Relaxed structures: P63/mmc LiO(10-12) on Fm-3m PbSe(100)

2 cells of LiO(10-12) on 3 of PbSe(100), with [1-210] along [001]; the film is strained by −0.6% and −0.9% in the plane and +0.6% along its normal. The learned potential PET-MAD placed the film on the substrate, for up to three pairs of terminations. DFT then relaxed up to 6 Å on each side of the interface, with the rest of the substrate held and the rest of the film rigid, and the same atoms of each slab alone.

The interface (64 Li, 64 O, 24 Pb and 24 Se atoms), relaxed in r2SCAN+rVV10:
176
Lattice="4.3452 4.3452 0 -8.6904 4.3452 0 0 0 53.76" pbc="T T F"
Pb -2.178 2.171 6.625
Pb 2.167 2.171 6.625
Se -4.348 4.338 6.605
Se -0.003 4.338 6.605
Pb -2.178 6.516 6.625
Se -4.348 8.683 6.605
Se -2.177 2.169 9.51
Se 2.168 2.169 9.51
Pb -4.349 4.345 9.503
Pb -0.004 4.345 9.503
Pb 4.342 4.345 9.503
Se -2.177 6.514 9.51
Se 0 0 12.712
Pb -2.173 2.173 12.712
Pb 2.173 2.173 12.712
Se -4.345 4.345 12.712
Se 0 4.345 12.712
Pb -2.173 6.518 12.712
Pb 0 0 15.784
Se -2.173 2.173 15.784
Se 2.173 2.173 15.784
Pb -4.345 4.345 15.784
Pb 0 4.345 15.784
Se -2.173 6.518 15.784
Se 0 0 18.857
Pb -2.173 2.173 18.857
Pb 2.173 2.173 18.857
Se -4.345 4.345 18.857
Se 0 4.345 18.857
Pb -2.173 6.518 18.857
Pb 0 0 21.929
Se -2.173 2.173 21.929
Se 2.173 2.173 21.929
Pb -4.345 4.345 21.929
Pb 0 4.345 21.929
Se -2.173 6.518 21.929
Pb -2.178 2.176 25.046
Se -0.037 4.384 24.996
Pb -2.128 6.47 24.963
Se -4.326 8.662 25.021
Pb 2.077 2.262 25.093
Se -4.375 4.374 25.084
Pb -0.164 0.156 27.877
Se -2.17 2.173 27.859
Pb -4.34 4.333 27.937
Se -6.481 6.471 28.028
Pb -0.205 4.549 28.586
Se -2.257 6.61 28.601
O -1.606 3.93 30.511
Li -5.805 5.799 30.522
O 0.415 5.95 30.511
Li -3.481 7.823 30.674
O -7.511 5.306 31.114
O -5.31 7.506 31.113
Li -0.938 0.936 31.232
Li -5.184 2.909 31.324
O -0.751 2.952 31.292
Li 1.247 3.097 31.268
O 1.393 5.095 31.293
Li -2.911 5.182 31.325
Li -2.661 2.66 31.366
Li -0.477 4.822 31.658
O -6.546 4.381 31.855
O -4.384 6.542 31.854
O -3.857 3.856 32.515
O -1.704 6.049 32.629
Li 0.945 1.22 32.987
Li 3.122 3.395 32.986
O -0.952 0.946 33.311
Li -0.885 3.01 33.347
O 1.226 3.113 33.311
Li -5.219 5.211 33.276
Li 1.332 5.226 33.348
O -2.977 2.979 33.4
Li -3.04 7.38 33.358
O -0.813 5.16 33.488
Li -4.841 2.7 33.778
Li -2.699 4.842 33.778
O -0.058 0.056 34.168
O 2.122 2.222 34.167
O -6.026 3.856 34.751
O -3.86 6.021 34.751
Li -1.243 1.238 35.195
Li 0.93 3.411 35.195
O -0.965 3.103 35.465
O 1.208 5.276 35.465
Li -3.054 3.049 35.56
Li -7.4 5.22 35.559
Li -0.881 5.222 35.56
Li -5.227 7.392 35.559
O -5.145 2.997 35.66
O -2.972 5.17 35.66
Li -4.867 4.861 35.929
Li -2.694 7.034 35.929
O -0.08 2.278 36.398
O 2.092 4.451 36.398
O -6.036 5.999 36.927
O -3.864 8.171 36.927
Li -1.249 3.417 37.397
Li 0.924 5.59 37.397
O -3.143 3.11 37.667
O -0.971 5.282 37.667
Li -0.888 0.881 37.761
Li -5.233 3.055 37.762
Li 1.284 3.053 37.761
Li -3.06 5.228 37.762
O -5.151 5.176 37.862
O -2.978 7.349 37.862
Li -7.046 4.867 38.131
Li -4.873 7.04 38.131
O -2.259 2.284 38.6
O -0.086 4.457 38.6
O 0.475 1.66 39.129
O 2.648 3.832 39.129
Li -3.428 3.423 39.599
Li -1.255 5.596 39.599
O -5.322 3.116 39.869
O -3.15 5.288 39.869
Li -0.894 3.059 39.963
Li -5.239 5.234 39.964
Li 1.278 5.232 39.963
Li -3.066 7.407 39.964
O -7.329 5.182 40.064
O -5.157 7.355 40.064
Li -0.534 0.528 40.333
Li 1.639 2.701 40.333
O -4.438 2.29 40.802
O -2.265 4.463 40.802
O -1.703 1.666 41.331
O 0.469 3.838 41.331
Li -5.607 3.429 41.801
Li -3.434 5.602 41.801
O -5.328 5.295 42.071
O -3.156 7.467 42.071
Li -3.073 3.066 42.165
Li -7.418 5.24 42.166
Li -0.9 5.238 42.165
Li -5.245 7.413 42.166
O -0.818 0.843 42.265
O 1.355 3.016 42.265
Li -0.54 2.707 42.535
Li 1.632 4.879 42.535
O -4.436 4.434 42.965
O -2.263 6.606 42.965
O -1.736 3.901 43.571
O 0.436 6.074 43.571
Li -5.639 5.63 43.9
Li -3.466 7.803 43.9
Li -5.275 3.098 44.299
O -7.496 5.314 44.253
Li -3.103 5.27 44.299
O -5.324 7.487 44.253
Li -0.914 0.905 44.395
O -0.842 3.017 44.434
Li 1.259 3.078 44.395
O 1.331 5.189 44.434
Li -2.72 2.717 44.773
Li -0.547 4.89 44.773
O -6.59 4.415 45.076
O -4.417 6.588 45.076
O -3.935 3.935 45.908
O -1.763 6.108 45.908
Li -5.417 5.414 46.246
Li -3.244 7.587 46.246
Li 0.886 1.279 46.273
Li 3.058 3.452 46.273
O -0.981 0.976 46.41
O 1.191 3.148 46.41
Li -0.768 2.936 46.53
Li 1.404 5.108 46.53
O -2.993 2.995 46.683
O -0.821 5.168 46.683
Li -4.771 2.6 46.96
Li -2.598 4.772 46.96
O -0.054 0.046 47.176
O 2.119 2.219 47.176

The strained slab of P63/mmc LiO(10-12) alone (64 Li and 64 O atoms), relaxed in r2SCAN+rVV10:
128
Lattice="4.3452 4.3452 0 -8.6904 4.3452 0 0 0 30.24" pbc="T T F"
O -1.735 3.906 6.786
O 0.438 6.078 6.786
Li -5.727 5.723 7.001
Li -3.554 7.896 7.001
O -7.494 5.318 7.285
O -5.321 7.491 7.285
Li -1.037 1.034 7.419
Li 1.135 3.207 7.418
O -0.807 2.978 7.558
O 1.365 5.15 7.559
Li -2.682 2.68 7.697
Li -5.076 2.901 7.704
Li -0.51 4.853 7.698
Li -2.903 5.074 7.704
O -6.545 4.369 8.051
O -4.372 6.542 8.051
O -3.896 3.894 8.89
O -1.723 6.067 8.89
Li 0.92 1.248 9.188
Li 3.092 3.421 9.188
O -0.949 0.942 9.545
O 1.224 3.115 9.545
Li -0.884 3.051 9.552
Li 1.288 5.224 9.552
O -2.993 2.993 9.718
Li -5.218 5.211 9.651
O -0.82 5.166 9.718
Li -3.046 7.383 9.651
Li -4.851 2.678 10.073
Li -2.678 4.85 10.073
O -0.055 0.052 10.406
O 2.117 2.225 10.406
O -6.047 3.868 11.021
O -3.874 6.04 11.021
Li -1.254 1.248 11.451
Li 0.918 3.421 11.451
O -0.976 3.113 11.721
O 1.196 5.286 11.721
Li -3.065 3.059 11.816
Li -7.411 5.229 11.815
Li -0.893 5.231 11.816
Li -5.239 7.402 11.815
O -5.156 3.007 11.916
O -2.983 5.18 11.916
Li -4.878 4.871 12.185
Li -2.706 7.043 12.185
O -0.092 2.288 12.654
O 2.081 4.46 12.654
O -6.048 6.008 13.183
O -3.875 8.181 13.183
Li -1.261 3.427 13.653
Li 0.912 5.599 13.653
O -3.155 3.119 13.923
O -0.982 5.292 13.923
Li -0.9 0.89 14.017
Li -5.244 3.065 14.018
Li 1.273 3.063 14.017
Li -3.072 5.237 14.018
O -5.162 5.186 14.118
O -2.99 7.358 14.118
Li -7.057 4.877 14.387
Li -4.885 7.049 14.387
O -2.27 2.294 14.856
O -0.098 4.467 14.856
O 0.464 1.669 15.385
O 2.637 3.842 15.385
Li -3.439 3.433 15.855
Li -1.267 5.606 15.855
O -5.334 3.125 16.124
O -3.161 5.298 16.124
Li -0.906 3.069 16.219
Li -5.25 5.244 16.22
Li 1.267 5.242 16.219
Li -3.078 7.416 16.22
O -7.341 5.192 16.319
O -5.168 7.365 16.319
Li -0.545 0.538 16.589
Li 1.627 2.71 16.589
O -4.449 2.3 17.058
O -2.277 4.473 17.058
O -1.715 1.675 17.587
O 0.458 3.848 17.587
Li -5.618 3.439 18.057
Li -3.445 5.612 18.057
O -5.34 5.304 18.326
O -3.167 7.477 18.326
Li -3.085 3.075 18.421
Li -7.429 5.25 18.421
Li -0.912 5.248 18.421
Li -5.256 7.422 18.421
O -0.829 0.853 18.521
O 1.343 3.026 18.521
Li -0.552 2.717 18.791
Li 1.621 4.889 18.791
O -4.447 4.443 19.22
O -2.274 6.616 19.22
O -1.748 3.911 19.827
O 0.425 6.083 19.827
Li -5.65 5.64 20.156
Li -3.478 7.813 20.156
O -7.508 5.324 20.509
O -5.335 7.497 20.509
Li -5.287 3.107 20.555
Li -3.114 5.28 20.555
Li -0.925 0.915 20.651
O -0.853 3.027 20.69
Li 1.247 3.088 20.651
O 1.319 5.199 20.69
Li -2.731 2.727 21.028
Li -0.559 4.9 21.028
O -6.601 4.425 21.332
O -4.429 6.597 21.332
O -3.947 3.945 22.164
O -1.774 6.117 22.164
Li 0.874 1.289 22.529
Li 3.047 3.462 22.529
Li -5.428 5.424 22.502
Li -3.256 7.596 22.502
O -0.993 0.986 22.665
O 1.18 3.158 22.665
Li -0.78 2.945 22.786
Li 1.393 5.118 22.786
O -3.005 3.005 22.939
O -0.832 5.177 22.939
Li -4.782 2.609 23.215
Li -2.61 4.782 23.215
O -0.066 0.056 23.432
O 2.107 2.229 23.432

The interface (64 Li, 64 O, 24 Pb and 24 Se atoms), relaxed in r2SCAN+rVV10:
176
Lattice="4.3452 4.3452 0 -8.6904 4.3452 0 0 0 56" pbc="T T F"
Pb -2.178 2.171 7.246
Pb 2.167 2.171 7.246
Se -4.348 4.338 7.226
Se -0.003 4.338 7.226
Pb -2.178 6.516 7.246
Se -4.348 8.683 7.226
Se -2.177 2.169 10.131
Se 2.168 2.169 10.131
Pb -4.349 4.345 10.124
Pb -0.004 4.345 10.124
Pb 4.342 4.345 10.124
Se -2.177 6.514 10.131
Se 0 0 13.333
Pb -2.173 2.173 13.333
Pb 2.173 2.173 13.333
Se -4.345 4.345 13.333
Se 0 4.345 13.333
Pb -2.173 6.518 13.333
Pb 0 0 16.405
Se -2.173 2.173 16.405
Se 2.173 2.173 16.405
Pb -4.345 4.345 16.405
Pb 0 4.345 16.405
Se -2.173 6.518 16.405
Se 0 0 19.478
Pb -2.173 2.173 19.478
Pb 2.173 2.173 19.478
Se -4.345 4.345 19.478
Se 0 4.345 19.478
Pb -2.173 6.518 19.478
Pb 0 0 22.55
Se -2.173 2.173 22.55
Se 2.173 2.173 22.55
Pb -4.345 4.345 22.55
Pb 0 4.345 22.55
Se -2.173 6.518 22.55
Se -4.337 4.343 25.562
Pb -2.205 6.556 25.625
Pb 2.16 2.18 25.659
Se -0.016 4.359 25.711
Pb -2.151 2.151 25.785
Se 4.34 4.344 25.779
Se 2.137 2.194 28.545
Pb -4.411 4.449 28.486
Pb 0.065 4.261 28.587
Se -2.097 6.461 28.666
Se -2.167 2.197 28.842
Pb -4.285 8.647 28.892
O -5.252 5.347 30.815
Li -5.992 3.735 30.9
Li -3.626 6.064 30.889
O -3.374 7.798 31.273
Li -3.036 3.13 31.453
Li -1.068 5.516 31.582
O -4.427 4.522 31.81
O -2.425 6.862 32.036
O -1.827 4.101 32.56
O 0.341 6.275 32.567
Li -5.873 5.981 32.687
Li -3.733 8.18 33.015
O 1.001 1.329 33.366
O -0.95 3.233 33.435
Li -5.42 3.362 33.417
O 3.119 3.452 33.37
O 1.215 5.399 33.437
Li -3.264 5.52 33.415
Li -1.094 1.202 33.466
Li 1.097 3.355 33.488
Li -2.846 2.949 33.796
Li -0.653 5.098 33.828
O -6.773 4.746 34.157
O -4.645 6.876 34.158
O -4.041 4.138 34.763
O -1.863 6.304 34.77
Li 0.752 1.546 35.24
Li 2.912 3.709 35.242
O -1.163 1.271 35.539
Li -5.432 5.526 35.499
Li -1.063 3.331 35.623
O 1.002 3.45 35.552
Li 1.113 5.509 35.621
Li -3.245 7.68 35.56
O -3.168 3.27 35.667
O -0.994 5.441 35.683
Li -5.06 2.991 35.967
Li -2.892 5.158 35.967
O -0.278 0.404 36.43
O 1.894 2.577 36.43
O -6.234 4.125 36.959
O -4.062 6.297 36.959
Li -1.447 1.543 37.429
Li 0.725 3.716 37.429
O -1.169 3.408 37.699
O 1.003 5.581 37.699
Li 1.086 1.18 37.793
Li -3.258 3.354 37.794
Li 3.259 3.352 37.793
Li -1.086 5.527 37.794
O -5.349 3.302 37.893
O -3.176 5.475 37.893
Li -5.071 5.166 38.163
Li -2.899 7.339 38.163
O -0.284 2.583 38.632
O 1.888 4.756 38.632
O -6.241 6.304 39.161
O -4.068 8.476 39.161
Li -1.454 3.722 39.63
Li 0.719 5.895 39.63
O -3.348 3.415 39.9
O -1.175 5.587 39.9
Li -1.093 1.186 39.995
Li -5.437 3.36 39.995
Li 1.08 3.358 39.995
Li -3.265 5.533 39.995
O -5.355 5.481 40.095
O -3.183 7.654 40.095
Li -7.25 5.172 40.365
Li -5.078 7.345 40.365
O -2.463 2.589 40.833
O -0.291 4.762 40.833
O 0.271 1.965 41.362
O 2.444 4.137 41.362
Li -3.632 3.728 41.832
Li -1.46 5.901 41.832
O -5.527 3.421 42.102
O -3.354 5.593 42.102
Li -1.099 3.365 42.196
Li -5.443 5.539 42.197
Li 1.074 5.537 42.196
Li -3.271 7.712 42.197
O -7.534 5.487 42.297
O -5.361 7.66 42.297
Li -0.738 0.833 42.567
Li 1.434 3.006 42.567
O -4.642 2.595 43.035
O -2.469 4.768 43.035
O -1.908 1.971 43.564
O 0.265 4.143 43.564
Li -5.838 3.766 43.984
Li -3.665 5.939 43.984
Li -3.289 3.392 44.334
O -5.538 5.636 44.31
Li -1.116 5.564 44.334
O -3.366 7.808 44.31
Li 1.059 1.209 44.437
Li 3.231 3.381 44.437
O -1.035 1.126 44.481
O 1.138 3.298 44.481
Li -0.756 3.007 44.76
Li 1.417 5.18 44.76
O -4.635 4.744 45.15
O -2.463 6.916 45.15
O -1.913 4.158 45.772
O 0.26 6.331 45.772
Li -5.814 5.93 46.291
Li -3.641 8.102 46.291
Li -5.501 3.434 46.398
Li -3.329 5.606 46.398
Li -1.047 1.123 46.519
Li 1.125 3.296 46.519
O 0.931 1.326 46.557
O 3.104 3.498 46.557
O -1.048 3.313 46.718
O 1.125 5.486 46.718
Li -3.008 3.088 46.885
Li -0.835 5.261 46.885
O -6.804 4.761 47.277
O -4.631 6.934 47.277
O -4.23 4.169 47.934
O -2.058 6.341 47.934
Li -5.991 3.721 48.604
Li -1.572 3.845 48.595
Li -3.818 5.893 48.604
Li 0.601 6.018 48.595
O -3.287 3.387 48.816
O -1.114 5.56 48.816

The strained slab of P63/mmc LiO(10-12) alone (64 Li and 64 O atoms), relaxed in r2SCAN+rVV10:
128
Lattice="4.3452 4.3452 0 -8.6904 4.3452 0 0 0 32" pbc="T T F"
Li -5.99 3.923 6.98
Li -3.816 6.098 6.981
O -5.448 5.556 7.225
O -3.275 7.728 7.238
Li -3.211 3.317 7.838
Li -1.033 5.484 7.835
O -4.519 4.626 8.006
O -2.34 6.793 8.005
O -1.825 4.103 8.762
O 0.348 6.276 8.762
Li -5.911 6.019 8.982
Li -3.741 8.194 8.99
O 0.961 1.321 9.558
O -0.96 3.24 9.648
Li -5.452 3.38 9.561
O 3.133 3.493 9.558
O 1.213 5.413 9.648
Li -3.277 5.555 9.562
Li -1.08 1.191 9.685
Li 1.094 3.362 9.685
Li -2.825 2.932 10.047
Li -0.653 5.105 10.046
O -6.796 4.731 10.319
O -4.624 6.903 10.319
O -4.047 4.147 10.938
O -1.874 6.32 10.939
Li 0.742 1.549 11.427
Li 2.915 3.721 11.427
O -1.182 1.292 11.725
O 0.99 3.465 11.726
Li -5.429 5.526 11.687
Li -3.257 7.699 11.69
Li -1.071 3.347 11.826
Li 1.101 5.519 11.827
O -3.184 3.289 11.865
O -1.011 5.462 11.865
Li -5.078 3.008 12.143
Li -2.906 5.18 12.143
O -0.291 0.421 12.603
O 1.881 2.593 12.603
O -6.248 4.141 13.132
O -4.075 6.314 13.132
Li -1.46 1.56 13.602
Li 0.712 3.732 13.602
O -1.182 3.425 13.872
O 0.99 5.597 13.872
Li 1.073 1.196 13.966
Li -3.271 3.37 13.967
Li 3.246 3.369 13.966
Li -1.099 5.543 13.967
O -5.362 3.319 14.067
O -3.189 5.491 14.067
Li -5.084 5.182 14.336
Li -2.912 7.355 14.336
O -0.298 2.599 14.805
O 1.875 4.772 14.805
O -6.254 6.32 15.334
O -4.081 8.493 15.334
Li -1.467 3.738 15.804
Li 0.706 5.911 15.804
O -3.361 3.431 16.074
O -1.188 5.604 16.074
Li -1.106 1.202 16.168
Li -5.45 3.377 16.169
Li 1.067 3.375 16.168
Li -3.278 5.549 16.169
O -5.368 5.497 16.269
O -3.196 7.67 16.269
Li -7.263 5.189 16.538
Li -5.091 7.361 16.538
O -2.476 2.606 17.007
O -0.304 4.778 17.007
O 0.258 1.981 17.536
O 2.431 4.154 17.536
Li -3.645 3.745 18.006
Li -1.473 5.917 18.006
O -5.54 3.437 18.276
O -3.367 5.61 18.276
Li -1.112 3.381 18.37
Li -5.456 5.555 18.371
Li 1.061 5.554 18.37
Li -3.284 7.728 18.371
O 1.143 1.158 18.471
O 3.316 3.331 18.471
Li -0.752 0.85 18.74
Li 1.421 3.022 18.74
O -4.655 2.612 19.209
O -2.483 4.784 19.209
O -1.921 1.987 19.738
O 0.252 4.16 19.738
Li -5.851 3.783 20.158
Li -3.679 5.955 20.158
Li -3.302 3.408 20.508
Li -1.13 5.581 20.508
O -5.551 5.652 20.484
O -3.379 7.825 20.484
Li 1.046 1.225 20.611
Li 3.218 3.398 20.611
O -1.048 1.142 20.655
O 1.125 3.315 20.655
Li -0.769 3.024 20.934
Li 1.403 5.196 20.934
O -4.648 4.76 21.324
O -2.476 6.933 21.324
O -1.926 4.175 21.946
O 0.247 6.347 21.946
Li -5.827 5.946 22.464
Li -3.654 8.119 22.464
Li -5.514 3.45 22.571
Li -3.342 5.623 22.571
Li -1.061 1.14 22.693
O 0.918 1.342 22.731
Li 1.112 3.312 22.693
O 3.091 3.515 22.731
O -1.061 3.329 22.891
O 1.112 5.502 22.891
Li -3.021 3.104 23.059
Li -0.848 5.277 23.059
O -6.817 4.778 23.451
O -4.644 6.95 23.451
O -4.243 4.185 24.108
O -2.071 6.358 24.108
Li -6.004 3.737 24.777
Li -1.585 3.862 24.768
Li -3.831 5.91 24.777
Li 0.588 6.034 24.768
O -3.3 3.404 24.99
O -1.127 5.576 24.99
